Relaxed point defects in Al5Sb3Te3 (Cm)

Each is one defect in a periodic cell, named by the atoms that it adds and removes. Nearby atoms may have rearranged, and its site needn't be the most stable one. Unless it was free, the lattice is the bulk crystal's, which may come from another functional.

One Te vacancy (Al25Sb15Te14, charge +2), relaxed in r2SCAN+rVV10:
54
Lattice="-9.8841 0 7.0061 -8.637 6.4189 -6.9893 -8.637 -6.4189 -6.9893" pbc="T T T"
Te -17.331 -0.017 -11.495
Al -14.938 -0.004 -10.364
Te -18.565 -2.008 -7.767
Te -11.207 -1.966 -7.839
Sb -21.935 -0.022 -7.751
Sb -14.53 -0.001 -7.763
Te -18.732 2.024 -7.833
Te -11.171 2.02 -7.79
Al -12.33 -4.265 -7.056
Al -15.986 -2.118 -7.062
Al -16.366 1.581 -6.87
Al -11.812 4.418 -6.919
Te -19.789 0.013 -4.456
Te -12.378 -0.012 -4.505
Sb -12.396 -4.271 -4.384
Sb -23.506 -2.097 -4.404
Sb -16.082 -2.129 -4.382
Sb -8.772 -2.122 -4.44
Sb -23.478 2.09 -4.378
Sb -8.694 2.145 -4.396
Sb -12.401 4.316 -4.35
Sb -16.122 2.128 -4.31
Al -6.195 -2.062 -4.059
Al -17.283 -4.306 -3.472
Al -9.893 -4.324 -3.481
Al -21.013 -2.127 -3.471
Al -13.58 2.097 -3.481
Al -13.597 -2.106 -3.429
Al -9.968 0.039 -3.363
Al -20.977 2.156 -3.442
Al -6.22 2.199 -3.436
Al -17.317 4.328 -3.435
Al -9.89 4.298 -3.411
Al -13.679 -6.379 -3.349
Al -17.379 -0.037 -3.308
Te -17.343 -4.417 -0.821
Te -13.668 -1.988 -0.788
Sb -9.524 -0.027 -0.791
Sb -2.17 0.159 -0.841
Te -13.609 2.014 -0.84
Te -6.239 1.971 -0.808
Te -17.355 4.391 -0.794
Sb -17.001 -0.039 -0.725
Al -14.757 -4.354 -0.116
Al -18.518 -2.094 -0.137
Al -11.088 -2.005 -0.091
Al -11.02 2.048 -0.117
Al -18.442 2.053 -0.07
Al -14.772 4.331 -0.104
Te -7.436 -0.023 2.475
Te -14.806 0.139 2.49
Sb -11.153 -2.118 2.587
Sb -11.133 2.151 2.564
Al -12.375 0.022 3.58

One Te vacancy (Al25Sb15Te14, charge -2), relaxed in r2SCAN+rVV10:
54
Lattice="-9.8841 0 7.0061 -8.637 6.4189 -6.9893 -8.637 -6.4189 -6.9893" pbc="T T T"
Al -22.191 0.009 -10.37
Al -16.177 -0.004 -10.441
Sb -14.76 -0.002 -8.122
Te -18.56 -2.082 -7.804
Te -11.187 -2.012 -7.813
Sb -21.952 0.003 -7.76
Te -18.544 2.039 -7.846
Te -11.184 2.016 -7.821
Al -12.27 -4.353 -7.053
Al -16.002 -2.067 -7.076
Al -15.999 2.069 -7.083
Al -12.267 4.355 -7.046
Te -19.784 -0.009 -4.46
Te -12.395 -0.004 -4.483
Sb -12.134 -4.335 -4.363
Sb -16.007 -2.144 -4.388
Sb -8.661 -2.084 -4.404
Sb -8.676 2.081 -4.384
Sb -16.008 2.159 -4.386
Sb -12.134 4.35 -4.356
Sb -23.713 -1.958 -4.348
Sb -23.711 1.923 -4.34
Al -9.424 -4.507 -3.564
Al -6.139 -2.158 -3.509
Al -21.155 -2.083 -3.474
Al -21.145 2.079 -3.486
Al -6.148 2.137 -3.506
Al -13.48 2.216 -3.457
Al -9.436 4.503 -3.507
Al -17.305 -4.264 -3.45
Al -13.484 -2.209 -3.444
Al -17.304 0.01 -3.378
Al -9.955 -0.006 -3.378
Al -17.299 4.28 -3.425
Te -17.341 -4.362 -0.804
Te -13.626 -2.037 -0.799
Te -6.204 -2.023 -0.824
Sb -16.998 0.018 -0.784
Sb -9.607 -0.016 -0.775
Te -13.628 2.026 -0.815
Te -6.205 2.021 -0.824
Te -17.354 4.396 -0.772
Sb -2.15 -0.003 -0.74
Al -11.044 -2.099 -0.086
Al -18.475 -2.032 -0.077
Al -18.484 2.058 -0.062
Al -11.058 2.058 -0.071
Al -14.764 -4.353 -0.01
Al -14.759 4.35 -0.019
Te -14.785 -0.009 2.536
Te -7.425 0.002 2.543
Sb -11.174 -2.179 2.612
Sb -11.192 2.164 2.619
Al -12.373 -0.01 3.664

One Te vacancy (Al25Sb15Te14, charge -1, atomic moments summing to 0.4 μB), relaxed in r2SCAN+rVV10:
54
Lattice="-9.8841 0 7.0061 -8.637 6.4189 -6.9893 -8.637 -6.4189 -6.9893" pbc="T T T"
Al -15.847 -0.001 -10.457
Al -22.244 0.003 -10.364
Sb -14.68 0.002 -8.035
Te -18.53 -2.021 -7.81
Te -11.186 -2.016 -7.797
Sb -21.948 0.001 -7.759
Te -18.521 2.001 -7.835
Te -11.186 2.007 -7.815
Al -12.267 -4.365 -7.068
Al -15.973 -2.07 -7.063
Al -15.975 2.072 -7.058
Al -12.262 4.358 -7.068
Te -19.782 -0.019 -4.457
Te -12.389 -0.004 -4.487
Sb -12.166 -4.369 -4.37
Sb -8.68 -2.155 -4.389
Sb -16.003 -2.147 -4.378
Sb -23.713 -1.98 -4.356
Sb -23.709 1.958 -4.36
Sb -8.689 2.144 -4.385
Sb -16.011 2.158 -4.366
Sb -12.17 4.369 -4.37
Al -9.503 -4.58 -3.531
Al -17.322 -4.262 -3.461
Al -6.167 -2.147 -3.483
Al -21.137 2.059 -3.471
Al -6.174 2.132 -3.485
Al -9.509 4.574 -3.505
Al -13.475 -2.207 -3.443
Al -21.151 -2.07 -3.449
Al -17.302 0.005 -3.356
Al -9.949 -0.004 -3.381
Al -13.479 2.208 -3.448
Al -17.321 4.279 -3.433
Te -17.353 -4.376 -0.816
Te -13.624 -2.045 -0.801
Te -6.209 -2.014 -0.808
Sb -16.999 0.012 -0.757
Sb -9.602 -0.004 -0.781
Sb -2.15 -0.004 -0.778
Te -13.627 2.037 -0.807
Te -6.211 2.01 -0.812
Te -17.37 4.406 -0.778
Al -11.037 -2.102 -0.113
Al -18.473 -2.049 -0.068
Al -18.483 2.067 -0.066
Al -11.05 2.089 -0.102
Al -14.782 -4.362 -0.045
Al -14.782 4.362 -0.044
Te -14.819 -0.008 2.529
Te -7.455 0.001 2.529
Sb -11.193 -2.195 2.586
Sb -11.211 2.183 2.595
Al -12.386 -0.009 3.626

One Sb vacancy (Al25Sb14Te15, charge -3), loosely relaxed in r2SCAN+rVV10:
54
Lattice="-9.8841 0 7.0061 -8.637 6.4189 -6.9893 -8.637 -6.4189 -6.9893" pbc="T T T"
Te -17.153 -0.001 -11.156
Al -22.297 0 -10.369
Al -14.836 -0.006 -9.485
Te -18.609 -2.051 -7.776
Te -11.227 -2.042 -7.841
Sb -21.998 -0.029 -7.771
Te -18.606 2.044 -7.783
Te -11.217 2.043 -7.845
Al -15.838 -1.489 -7.412
Al -15.848 1.477 -7.414
Al -12.386 -4.379 -7.127
Al -12.373 4.388 -7.134
Sb -16.057 -2.063 -4.585
Sb -16.076 2.1 -4.571
Te -12.39 -0.008 -4.528
Sb -12.389 -4.291 -4.423
Sb -8.657 -2.158 -4.399
Te -19.763 0.002 -4.447
Sb -8.665 2.149 -4.385
Sb -12.381 4.296 -4.433
Sb -23.56 -2.001 -4.336
Sb -23.55 1.974 -4.323
Al -17.248 -4.201 -3.527
Al -21.049 -2.135 -3.504
Al -13.642 -2.127 -3.486
Al -21.038 2.147 -3.505
Al -13.64 2.135 -3.512
Al -17.243 4.227 -3.46
Al -9.909 -4.307 -3.41
Al -6.12 -2.187 -3.441
Al -17.288 0.013 -3.39
Al -9.937 -0.006 -3.41
Al -6.128 2.172 -3.434
Al -9.91 4.31 -3.404
Te -17.334 -4.361 -0.858
Te -13.684 1.972 -0.88
Te -6.284 -2.124 -0.817
Te -13.695 -2.034 -0.826
Sb -17.07 0.004 -0.77
Sb -9.633 -0.003 -0.806
Te -6.291 2.107 -0.809
Te -17.365 4.396 -0.792
Sb -2.183 0.012 -0.745
Al -18.523 -2.074 -0.088
Al -11.091 -2.077 -0.116
Al -18.521 2.082 -0.072
Al -11.102 2.072 -0.136
Al -14.769 -4.359 -0.014
Al -14.776 4.299 -0.021
Te -7.456 -0.003 2.499
Sb -11.126 -2.122 2.589
Te -14.833 -0.005 2.55
Sb -11.145 2.132 2.568
Al -12.391 0.007 3.654

One Sb vacancy (Al25Sb14Te15, charge -1), loosely relaxed in r2SCAN+rVV10:
54
Lattice="-9.8841 0 7.0061 -8.637 6.4189 -6.9893 -8.637 -6.4189 -6.9893" pbc="T T T"
Te -17.167 -0.018 -11.211
Al -22.312 0 -10.324
Al -15.195 -0.028 -9.29
Te -18.571 -2.052 -7.802
Te -11.242 -2.024 -7.791
Te -11.211 2.017 -7.812
Te -18.525 2.051 -7.818
Sb -21.969 0.015 -7.722
Al -15.826 -1.991 -7.484
Al -15.797 1.967 -7.502
Al -12.325 -4.389 -7.093
Al -12.299 4.377 -7.099
Sb -16.025 -2.066 -4.653
Sb -16.025 2.056 -4.656
Te -19.809 -0.006 -4.476
Sb -12.399 -4.3 -4.396
Sb -8.645 -2.134 -4.437
Te -12.402 0.011 -4.448
Sb -8.649 2.128 -4.425
Sb -12.399 4.298 -4.402
Sb -23.618 -1.935 -4.157
Sb -23.612 1.945 -4.191
Al -17.246 -4.206 -3.578
Al -17.246 4.199 -3.567
Al -9.898 -4.286 -3.465
Al -13.631 -2.136 -3.454
Al -6.11 -2.126 -3.504
Al -17.322 -0.002 -3.49
Al -21.06 2.126 -3.469
Al -6.122 2.13 -3.483
Al -21.062 -2.121 -3.447
Al -9.927 -0.004 -3.409
Al -13.639 2.149 -3.446
Al -9.911 4.276 -3.445
Te -17.339 -4.359 -0.912
Te -6.23 -1.937 -0.856
Sb -17.036 -0.015 -0.866
Te -17.339 4.355 -0.889
Te -13.686 -2.06 -0.785
Sb -9.649 0.004 -0.799
Te -6.253 1.908 -0.843
Te -13.711 2.076 -0.774
Sb -2.135 0.005 -0.734
Al -18.508 -2.065 -0.126
Al -11.09 -2.078 -0.108
Al -18.485 2.052 -0.118
Al -11.115 2.074 -0.105
Al -14.818 -4.387 0.062
Al -14.819 4.421 0.076
Te -14.777 0.008 2.485
Te -7.442 -0.01 2.486
Sb -11.152 -2.149 2.584
Sb -11.157 2.152 2.588
Al -12.362 0.003 3.661

One Sb vacancy (Al25Sb14Te15, charge -2, atomic moments summing to 0.3 μB), loosely relaxed in r2SCAN+rVV10:
54
Lattice="-9.8841 0 7.0061 -8.637 6.4189 -6.9893 -8.637 -6.4189 -6.9893" pbc="T T T"
Te -17.105 -0.009 -11.093
Al -22.304 -0.001 -10.34
Al -15.073 -0.016 -9.126
Te -18.598 -2.075 -7.78
Te -11.232 -2.031 -7.833
Te -11.216 2.03 -7.842
Te -18.578 2.073 -7.793
Sb -21.989 -0.008 -7.745
Al -15.859 -1.921 -7.418
Al -15.851 1.9 -7.411
Al -12.336 -4.379 -7.112
Al -12.319 4.379 -7.117
Sb -16.033 -2.067 -4.615
Sb -16.046 2.09 -4.598
Te -19.792 -0.003 -4.476
Te -12.384 0.003 -4.521
Sb -12.383 -4.305 -4.413
Sb -8.643 -2.15 -4.429
Sb -8.647 2.141 -4.415
Sb -12.378 4.305 -4.419
Sb -23.609 -1.925 -4.244
Sb -23.609 1.903 -4.247
Al -17.255 -4.211 -3.565
Al -6.096 -2.179 -3.507
Al -21.076 -2.129 -3.497
Al -13.611 -2.128 -3.489
Al -17.32 0.007 -3.454
Al -21.076 2.131 -3.506
Al -13.614 2.139 -3.493
Al -6.103 2.166 -3.497
Al -17.261 4.227 -3.52
Al -9.891 -4.299 -3.436
Al -9.923 -0.005 -3.428
Al -9.897 4.296 -3.423
Te -17.322 -4.351 -0.904
Te -6.249 -1.982 -0.857
Te -17.347 4.379 -0.853
Te -13.694 -2.036 -0.832
Sb -17.059 0 -0.83
Sb -9.647 -0.001 -0.817
Te -13.701 2.014 -0.85
Te -6.26 1.957 -0.848
Sb -2.149 0.008 -0.742
Al -18.513 -2.072 -0.12
Al -11.111 -2.06 -0.114
Al -18.506 2.077 -0.107
Al -11.125 2.054 -0.122
Al -14.78 -4.358 0.041
Al -14.788 4.346 0.043
Te -14.798 -0.003 2.503
Te -7.446 -0.007 2.482
Sb -11.155 -2.138 2.583
Sb -11.159 2.139 2.574
Al -12.381 0.003 3.656

One Al vacancy (Al24Sb15Te15, charge -3), relaxed in r2SCAN+rVV10:
54
Lattice="-9.8841 0 7.0061 -8.637 6.4189 -6.9893 -8.637 -6.4189 -6.9893" pbc="T T T"
Te -17.308 0.019 -11.441
Al -22.288 -0.012 -10.364
Al -14.801 0.148 -10.419
Te -18.568 -2.044 -7.798
Te -11.185 -2.047 -7.823
Sb -21.957 -0.005 -7.772
Sb -14.558 0.031 -7.793
Te -18.543 2.037 -7.818
Te -11.168 2.042 -7.84
Al -12.304 -4.38 -7.108
Al -15.963 -2.063 -7.114
Al -15.936 2.165 -7.091
Al -12.413 4.346 -7.114
Al -8.636 -2.089 -6.969
Te -19.804 -0.004 -4.47
Te -12.392 -0.005 -4.466
Sb -12.378 -4.307 -4.411
Sb -23.524 -2.09 -4.381
Sb -16.082 -2.123 -4.41
Sb -16.1 2.106 -4.386
Sb -8.662 2.108 -4.401
Sb -12.36 4.281 -4.408
Sb -8.446 -2.136 -4.332
Sb -23.634 2.427 -4.303
Al -9.855 -4.182 -3.503
Al -21.018 -2.139 -3.468
Al -21.13 2.132 -3.513
Al -6.109 2.064 -3.537
Al -17.319 4.276 -3.454
Al -9.859 4.287 -3.465
Al -17.29 -4.283 -3.433
Al -13.587 -2.146 -3.446
Al -9.9 -0.105 -3.441
Al -13.598 2.137 -3.442
Al -17.384 -0.008 -3.342
Te -6.24 -2.037 -0.888
Te -6.241 2.018 -0.852
Te -17.329 -4.381 -0.803
Te -13.635 -2.057 -0.805
Sb -17.05 -0.039 -0.757
Sb -9.609 0 -0.821
Sb -2.218 -0.037 -0.797
Te -13.659 1.994 -0.796
Te -17.346 4.385 -0.8
Al -11.046 -2.071 -0.088
Al -11.068 2.044 -0.086
Al -18.492 2.054 -0.087
Al -14.758 4.341 -0.07
Al -14.758 -4.383 0.067
Te -7.457 -0.007 2.513
Sb -11.175 -2.121 2.601
Te -14.892 -0.067 2.56
Sb -11.15 2.108 2.61
Al -12.534 0.011 3.605

One Al vacancy (Al24Sb15Te15, charge -2, atomic moments summing to 0.5 μB), loosely relaxed in r2SCAN+rVV10:
54
Lattice="-9.8841 0 7.0061 -8.637 6.4189 -6.9893 -8.637 -6.4189 -6.9893" pbc="T T T"
Te -17.319 -0.005 -11.456
Al -14.833 0.107 -10.4
Al -22.289 0.001 -10.339
Te -18.583 -2.035 -7.794
Te -11.198 -2.023 -7.812
Sb -14.558 0.013 -7.781
Te -18.549 2.015 -7.807
Te -11.186 2.049 -7.808
Sb -21.96 0.017 -7.739
Al -12.3 -4.362 -7.096
Al -15.97 -2.08 -7.109
Al -15.941 2.151 -7.082
Al -12.415 4.365 -7.088
Te -19.845 0.042 -4.451
Te -12.342 -0.023 -4.462
Sb -12.376 -4.297 -4.402
Sb -8.442 -2.192 -4.373
Sb -23.512 -2.095 -4.378
Sb -16.086 -2.117 -4.412
Sb -16.083 2.109 -4.387
Sb -8.649 2.116 -4.403
Sb -12.373 4.287 -4.387
Sb -23.674 2.387 -4.31
Al -17.285 -4.289 -3.461
Al -9.852 -4.224 -3.487
Al -21.011 -2.122 -3.459
Al -6.103 2.069 -3.522
Al -21.14 2.193 -3.463
Al -17.308 4.278 -3.453
Al -9.87 4.278 -3.457
Al -13.586 -2.135 -3.445
Al -9.834 -0.101 -3.424
Al -17.389 0.005 -3.359
Al -13.575 2.118 -3.438
Te -6.219 -2.102 -0.997
Te -17.348 -4.4 -0.832
Te -13.641 -2.027 -0.806
Sb -17.054 -0.027 -0.772
Sb -9.588 -0.017 -0.801
Sb -2.227 -0.026 -0.806
Te -13.652 1.992 -0.793
Te -6.242 2.002 -0.842
Te -17.35 4.399 -0.803
Al -11.047 -2.084 -0.091
Al -11.057 2.047 -0.089
Al -18.488 2.069 -0.085
Al -14.755 4.342 -0.068
Al -14.79 -4.338 0.035
Al -18.511 -2.098 -0.009
Te -7.443 -0.016 2.499
Sb -11.17 -2.106 2.598
Te -14.904 -0.069 2.557
Sb -11.15 2.124 2.601
Al -12.528 0.026 3.588

One interstitial Te atom (Al25Sb15Te16, charge -2), loosely relaxed in r2SCAN+rVV10:
56
Lattice="-9.8841 0 7.0061 -8.637 6.4189 -6.9893 -8.637 -6.4189 -6.9893" pbc="T T T"
Te -17.455 -0.019 -11.487
Al -14.978 0.008 -10.476
Te -18.642 -2.053 -7.931
Sb -14.55 -0.002 -7.907
Te -11.385 -1.945 -7.792
Sb -21.826 -0.135 -7.794
Te -18.609 1.959 -7.763
Te -11.263 1.969 -7.778
Al -16.053 -2.075 -7.364
Al -12.306 -4.346 -7.087
Al -16.072 1.949 -7.09
Al -12.565 4.237 -7.137
Sb -16.249 -2.162 -4.777
Te -19.908 -0.038 -4.465
Sb -12.538 4.256 -4.451
Sb -12.497 -4.267 -4.392
Sb -23.575 -2.157 -4.401
Sb -8.811 -2.137 -4.429
Te -12.512 -0.093 -4.403
Sb -23.541 2.13 -4.44
Sb -16.174 2.082 -4.391
Sb -8.776 2.061 -4.443
Al -10.029 4.235 -3.56
Al -6.31 -2.157 -3.526
Al -17.407 -0.125 -3.485
Al -13.68 2.077 -3.468
Al -6.261 2.075 -3.514
Al -13.736 -6.409 -3.369
Al -10.007 -4.292 -3.439
Al -21.104 -2.163 -3.414
Al -21.072 2.103 -3.407
Al -17.421 -4.274 -3.317
Al -13.856 -2.205 -3.318
Al -10.059 -0.028 -3.318
Al -17.277 4.263 -3.315
Te -15.676 -3.199 -1.711
Te -6.467 -2.116 -0.87
Sb -17.157 -0.119 -0.853
Te -6.222 1.994 -0.884
Sb -2.43 -0.167 -0.782
Sb -9.42 0.199 -0.773
Te -13.73 1.983 -0.822
Te -18.307 -4.73 -0.699
Te -17.382 4.359 -0.695
Te -12.976 -1.821 -0.577
Al -18.677 -2.212 -0.148
Al -18.548 1.998 -0.126
Al -11.144 2.071 -0.1
Al -14.786 4.345 -0.075
Al -14.091 -4.21 0.011
Al -10.555 -2.001 0.12
Te -14.932 -0.057 2.466
Te -7.565 -0.004 2.589
Sb -11.245 2.115 2.58
Sb -11.098 -2.165 2.743
Al -12.5 -0.032 3.614

One interstitial Te atom (Al25Sb15Te16, charge -1, atomic moments summing to 0.5 μB), relaxed in r2SCAN+rVV10:
56
Lattice="-9.8841 0 7.0061 -8.637 6.4189 -6.9893 -8.637 -6.4189 -6.9893" pbc="T T T"
Te -17.441 -0.016 -11.485
Al -14.973 -0.004 -10.452
Al -22.373 -0.005 -10.345
Te -18.629 -2.03 -7.907
Sb -14.537 0.016 -7.884
Te -11.375 -1.921 -7.8
Sb -21.805 -0.186 -7.789
Te -18.577 1.981 -7.766
Te -11.232 2.01 -7.779
Al -16.048 -2.036 -7.302
Al -16.029 2.004 -7.092
Al -12.455 4.274 -7.081
Al -12.409 -4.249 -7.044
Sb -16.212 -2.142 -4.691
Te -19.894 -0.021 -4.465
Sb -23.581 -2.16 -4.4
Sb -8.785 -2.165 -4.446
Te -12.516 -0.13 -4.402
Sb -23.532 2.115 -4.408
Sb -16.163 2.082 -4.396
Sb -8.768 2.061 -4.437
Sb -12.505 4.256 -4.418
Sb -12.51 -4.262 -4.346
Al -6.283 -2.154 -3.521
Al -17.414 -0.099 -3.45
Al -13.666 2.059 -3.484
Al -6.263 2.08 -3.501
Al -9.994 4.238 -3.533
Al -17.42 -4.308 -3.43
Al -9.998 -4.298 -3.435
Al -21.104 -2.145 -3.43
Al -10.051 -0.045 -3.36
Al -21.06 2.119 -3.409
Al -17.292 4.255 -3.348
Al -13.869 -2.218 -3.235
Te -15.798 -3.326 -1.579
Te -6.367 -2.062 -0.86
Te -6.281 2.02 -0.861
Te -18.353 -4.833 -0.814
Sb -17.164 -0.154 -0.827
Sb -2.485 -0.008 -0.827
Sb -9.432 0.179 -0.81
Te -13.731 1.969 -0.84
Te -17.389 4.329 -0.723
Te -13.084 -1.863 -0.589
Al -18.686 -2.262 -0.165
Al -11.139 2.077 -0.155
Al -18.528 1.98 -0.111
Al -14.796 4.319 -0.075
Al -14.094 -4.3 0.047
Al -10.613 -1.993 0.059
Te -14.939 -0.042 2.452
Te -7.542 -0.034 2.549
Sb -11.248 2.147 2.519
Sb -11.119 -2.144 2.701
Al -12.497 0.011 3.55

One interstitial Sb atom (Al25Sb16Te15, charge +1), relaxed in r2SCAN+rVV10:
56
Lattice="-9.8841 0 7.0061 -8.637 6.4189 -6.9893 -8.637 -6.4189 -6.9893" pbc="T T T"
Te -17.344 0.005 -11.491
Al -14.906 -0.052 -10.395
Te -11.215 2.065 -7.891
Te -18.603 -1.965 -7.831
Sb -14.481 -0.179 -7.819
Sb -21.906 -0.003 -7.774
Te -10.744 -1.692 -7.712
Te -18.494 2.004 -7.733
Al -16.032 -2.23 -7.175
Al -15.899 1.935 -7.067
Al -12.33 4.347 -7.046
Al -11.475 -3.974 -6.61
Sb -8.816 2.133 -4.579
Sb -16.083 -2.158 -4.464
Te -19.808 -0.017 -4.477
Te -12.426 -0.004 -4.522
Sb -23.547 -2.178 -4.42
Sb -8.651 -2.126 -4.39
Sb -23.522 2.067 -4.421
Sb -16.083 2.119 -4.411
Sb -12.404 4.281 -4.388
Sb -12.349 -4.295 -4.186
Al -6.356 2.003 -3.664
Al -17.298 -4.281 -3.464
Al -21.029 2.14 -3.523
Al -17.321 4.292 -3.501
Al -9.906 4.293 -3.482
Al -9.828 -4.288 -3.363
Al -6.17 -2.19 -3.449
Al -21.036 -2.111 -3.373
Al -13.623 -2.09 -3.44
Al -17.349 -0.015 -3.416
Al -9.991 0.011 -3.445
Al -13.608 2.115 -3.447
Al -13.706 6.369 -3.365
Sb -4.176 2.042 -1.749
Te -6.859 1.62 -1.013
Sb -16.802 0.189 -0.857
Te -17.404 4.469 -0.857
Te -17.312 -4.368 -0.818
Te -6.247 -2.097 -0.804
Te -13.657 -2.025 -0.801
Sb -9.751 0.023 -0.832
Sb -2.176 0.018 -0.794
Te -13.644 2.058 -0.809
Al -18.506 2.099 -0.233
Al -14.749 -4.372 -0.114
Al -11.079 -2.109 -0.087
Al -11.101 2.16 -0.109
Al -14.796 4.388 -0.119
Al -18.104 -1.929 -0.05
Te -14.924 -0.131 2.365
Te -7.466 0.007 2.477
Sb -11.189 -2.092 2.581
Sb -11.158 2.182 2.585
Al -12.503 0.082 3.546

One interstitial Sb atom (Al25Sb16Te15, charge +3), loosely relaxed in r2SCAN+rVV10:
56
Lattice="-9.8841 0 7.0061 -8.637 6.4189 -6.9893 -8.637 -6.4189 -6.9893" pbc="T T T"
Te -17.281 -0.027 -11.185
Al -22.314 -0.005 -10.368
Al -14.685 0.001 -10.389
Te -18.652 -1.974 -7.807
Te -11.181 -2.033 -7.834
Sb -21.897 -0.052 -7.79
Sb -14.538 -0.006 -7.797
Te -11.131 1.941 -7.827
Te -18.605 2.01 -7.737
Al -12.581 -4.209 -7.083
Al -16.072 -2.029 -7.129
Al -16.011 2.062 -7.079
Al -12.382 4.112 -7.007
Sb -9.616 -4.97 -6.513
Te -19.785 0.004 -4.501
Te -12.374 0.004 -4.531
Sb -8.666 2.11 -4.455
Sb -12.382 -4.297 -4.392
Sb -23.478 -2.167 -4.426
Sb -16.065 -2.089 -4.442
Sb -8.65 -2.089 -4.385
Sb -16.086 2.129 -4.402
Sb -23.456 2.169 -4.408
Sb -12.413 4.269 -4.372
Al -17.266 -4.297 -3.65
Al -21.001 -2.1 -3.483
Al -13.581 -2.085 -3.467
Al -6.155 -2.115 -3.452
Al -20.976 2.132 -3.46
Al -6.2 2.131 -3.475
Al -17.365 0.014 -3.39
Al -9.974 0.031 -3.385
Al -13.612 2.087 -3.449
Al -9.95 4.156 -3.427
Al -17.264 4.302 -3.439
Al -9.899 -4.196 -3.349
Te -17.158 -4.124 -0.967
Sb -2.776 -0.037 -1.019
Te -13.61 -1.98 -0.815
Te -6.27 -2.022 -0.813
Sb -9.597 0.041 -0.799
Sb -16.941 0.133 -0.81
Te -13.679 1.996 -0.811
Te -6.441 2.003 -0.834
Te -17.384 4.534 -0.803
Al -14.566 -4.351 -0.065
Al -11.025 -2.041 -0.092
Al -18.442 -1.847 -0.064
Al -11.097 2.094 -0.141
Al -18.445 2.173 -0.122
Al -14.789 4.345 -0.121
Te -7.425 -0.034 2.444
Te -14.88 0.004 2.479
Sb -11.14 2.187 2.543
Sb -11.102 -2.15 2.584
Al -12.377 0.016 3.368

One interstitial Sb atom (Al25Sb16Te15, charge -1), loosely relaxed in r2SCAN+rVV10:
56
Lattice="-9.8841 0 7.0061 -8.637 6.4189 -6.9893 -8.637 -6.4189 -6.9893" pbc="T T T"
Te -17.409 -0.008 -11.523
Al -15.004 -0.012 -10.401
Al -21.414 0.005 -10.033
Te -18.578 2.07 -7.866
Te -18.589 -2.068 -7.846
Te -11.291 -1.992 -7.812
Sb -14.611 -0.003 -7.817
Te -11.283 2.009 -7.819
Sb -21.554 0.024 -7.325
Al -12.338 -4.369 -7.147
Al -16.026 -2.083 -7.077
Al -16.023 2.08 -7.082
Al -12.33 4.386 -7.143
Sb -12.314 -4.226 -4.459
Sb -23.624 -2.091 -4.501
Sb -8.679 -2.058 -4.455
Te -12.514 -0.005 -4.509
Sb -23.635 2.063 -4.505
Sb -12.324 4.231 -4.455
Sb -16.18 -2.189 -4.407
Sb -8.692 2.063 -4.448
Sb -16.193 2.198 -4.412
Te -19.771 -0.021 -4.326
Al -17.469 -4.4 -3.61
Al -17.469 4.42 -3.602
Al -9.845 -4.209 -3.524
Al -13.688 -2.174 -3.486
Al -6.193 -2.141 -3.531
Al -21.186 2.061 -3.471
Al -6.203 2.131 -3.523
Al -13.696 2.173 -3.498
Al -9.858 4.214 -3.504
Al -21.181 -2.08 -3.449
Al -10.062 0 -3.44
Al -17.304 0.005 -3.329
Te -17.506 -4.337 -0.885
Te -13.781 -2.115 -0.858
Te -6.273 -2.023 -0.886
Sb -2.218 0.009 -0.851
Te -6.285 2.007 -0.874
Te -13.769 2.122 -0.867
Te -17.492 4.365 -0.875
Sb -9.84 -0.004 -0.836
Sb -17.05 0.023 -0.734
Al -14.856 -4.526 -0.266
Al -14.834 4.54 -0.258
Al -11.226 -2.115 -0.093
Al -18.567 -2.032 -0.141
Al -18.57 2.068 -0.134
Al -11.222 2.113 -0.094
Sb -8.014 0.003 1.831
Te -14.891 -0.005 2.466
Sb -11.354 -2.223 2.578
Sb -11.354 2.213 2.575
Al -12.484 0 3.561
Te -6.641 0.02 4.293

One interstitial Sb atom (Al25Sb16Te15, charge -3), relaxed in r2SCAN+rVV10:
56
Lattice="-9.8841 0 7.0061 -8.637 6.4189 -6.9893 -8.637 -6.4189 -6.9893" pbc="T T T"
Te -17.476 0.013 -11.459
Al -14.987 0.157 -10.514
Sb -14.584 0.136 -7.93
Te -11.236 -2.056 -7.824
Te -18.606 -2.01 -7.839
Te -18.698 2.031 -7.768
Te -11.223 1.969 -7.817
Sb -22.022 0.011 -7.747
Al -15.988 -1.955 -7.269
Al -12.358 -4.368 -7.099
Al -12.38 4.267 -7.07
Al -16.122 2.057 -7.04
Sb -15.923 -1.826 -4.614
Sb -23.546 2.175 -4.644
Te -19.902 0.071 -4.487
Sb -12.525 -4.356 -4.4
Te -12.373 -0.02 -4.441
Sb -16.197 2.147 -4.366
Sb -8.683 2.109 -4.405
Sb -12.411 4.205 -4.425
Sb -18.481 -3.428 -4.256
Sb -8.884 -2.142 -4.328
Sb -23.547 -1.993 -4.344
Al -20.876 -2.206 -3.471
Al -21.166 2.138 -3.466
Al -13.683 2.1 -3.494
Al -6.137 2.148 -3.538
Al -9.936 4.251 -3.462
Al -10.071 -4.311 -3.432
Al -6.414 -2.375 -3.398
Al -13.63 -2.165 -3.373
Al -17.469 -0.006 -3.408
Al -17.331 4.337 -3.388
Al -9.996 0.063 -3.261
Al -13.68 6.295 -3.349
Al -16.272 -4.192 -2.944
Te -13.583 2.106 -0.898
Te -6.283 2.058 -0.868
Te -6.334 -2.063 -0.771
Te -13.639 -1.901 -0.759
Sb -17.101 -0.118 -0.809
Al -14.947 -4.264 -0.694
Sb -2.298 -0.084 -0.746
Sb -9.593 0.035 -0.67
Te -17.4 4.336 -0.744
Te -17.634 -4.593 -0.449
Al -18.52 1.984 -0.088
Al -18.565 -2.187 -0.03
Al -11.09 -2.013 -0.028
Al -14.793 4.334 -0.048
Al -10.935 2.113 0.263
Sb -12.544 1.847 2.37
Te -7.428 -0.041 2.536
Te -15.154 -0.246 2.619
Sb -11.182 -2.174 2.652
Al -12.7 -0.304 3.735
